Relaxed surfaces of BaPd2Sn (Pmmn)

Miller indices refer to the conventional cell with roughly a = 4.7 Å, b = 7.3 Å, c = 6.1 Å. A slab's termination, or an adsorbate's site, needn't be the most stable one. Unless it was free, the lattice is the bulk crystal's, which may come from another functional.

A (001) slab (4 Ba, 8 Pd and 4 Sn atoms), relaxed in r2SCAN:
16
Lattice="4.6674 0 0 0 7.2961 0 0 0 26.3031" pbc="T T F"
Ba 1.167 5.472 8.115
Sn 1.167 1.824 9.256
Pd 3.501 0.408 9.373
Pd 3.501 3.24 9.373
Pd 1.167 4.052 10.824
Pd 1.167 6.893 10.824
Sn 3.501 5.472 10.956
Ba 3.501 1.824 12.267
Ba 1.167 5.472 14.036
Sn 1.167 1.824 15.347
Pd 3.501 0.403 15.479
Pd 3.501 3.245 15.479
Pd 1.167 4.056 16.93
Pd 1.167 6.888 16.93
Sn 3.501 5.472 17.047
Ba 3.501 1.824 18.188

A (001) slab with Ba2 beyond the crystal's formula (10 Ba, 16 Pd and 8 Sn atoms), relaxed in r2SCAN:
34
Lattice="4.6674 0 0 0 14.5921 0 0 0 29.7208" pbc="T T F"
Ba 3.501 1.829 8.152
Ba 1.167 5.619 9.763
Ba 1.167 12.631 9.79
Sn 1.167 1.806 10.852
Pd 3.501 0.367 11.004
Pd 3.501 3.255 10.982
Pd 3.501 7.72 11.148
Sn 1.167 9.127 11.059
Pd 3.501 10.531 11.163
Pd 1.167 4.023 12.453
Pd 1.167 14.209 12.495
Sn 3.501 5.432 12.633
Pd 1.167 6.86 12.562
Pd 1.167 11.378 12.592
Sn 3.501 12.799 12.68
Ba 3.501 1.813 13.947
Ba 3.501 9.128 14.034
Ba 1.167 5.464 15.687
Ba 1.167 12.779 15.774
Sn 1.167 1.793 17.041
Pd 3.501 3.215 17.129
Sn 1.167 9.16 17.088
Pd 3.501 0.383 17.226
Pd 3.501 7.732 17.159
Pd 3.501 10.569 17.268
Pd 1.167 4.061 18.558
Pd 1.167 6.872 18.573
Sn 3.501 5.465 18.662
Pd 1.167 11.337 18.739
Pd 1.167 14.225 18.717
Sn 3.501 12.786 18.869
Ba 3.501 1.961 19.931
Ba 3.501 8.973 19.958
Ba 1.167 12.763 21.569

A (001) slab with BaSn beyond the crystal's formula (8 Ba, 14 Pd and 8 Sn atoms), relaxed in r2SCAN:
30
Lattice="4.6674 0 0 0 14.5921 0 0 0 26.3031" pbc="T T F"
Ba 1.167 5.542 8.11
Ba 1.167 12.989 8.364
Sn 1.167 1.897 9.244
Sn 1.167 9.206 9.264
Pd 3.501 0.481 9.439
Pd 3.501 3.294 9.373
Pd 3.501 7.766 9.38
Pd 3.501 10.583 9.473
Pd 1.167 4.101 10.819
Pd 1.167 6.949 10.816
Pd 1.167 11.421 10.881
Sn 3.501 5.526 10.957
Sn 3.501 12.847 11.073
Ba 3.501 1.851 12.279
Ba 3.501 9.169 12.292
Ba 1.167 5.423 14.011
Ba 1.167 12.741 14.024
Sn 1.167 1.745 15.23
Sn 1.167 9.066 15.346
Pd 3.501 3.171 15.422
Pd 3.501 7.643 15.487
Pd 3.501 10.492 15.484
Pd 1.167 4.009 16.83
Pd 1.167 6.826 16.923
Pd 1.167 11.298 16.931
Pd 1.167 14.111 16.864
Sn 3.501 5.386 17.039
Sn 3.501 12.695 17.059
Ba 3.501 1.604 17.94
Ba 3.501 9.051 18.193
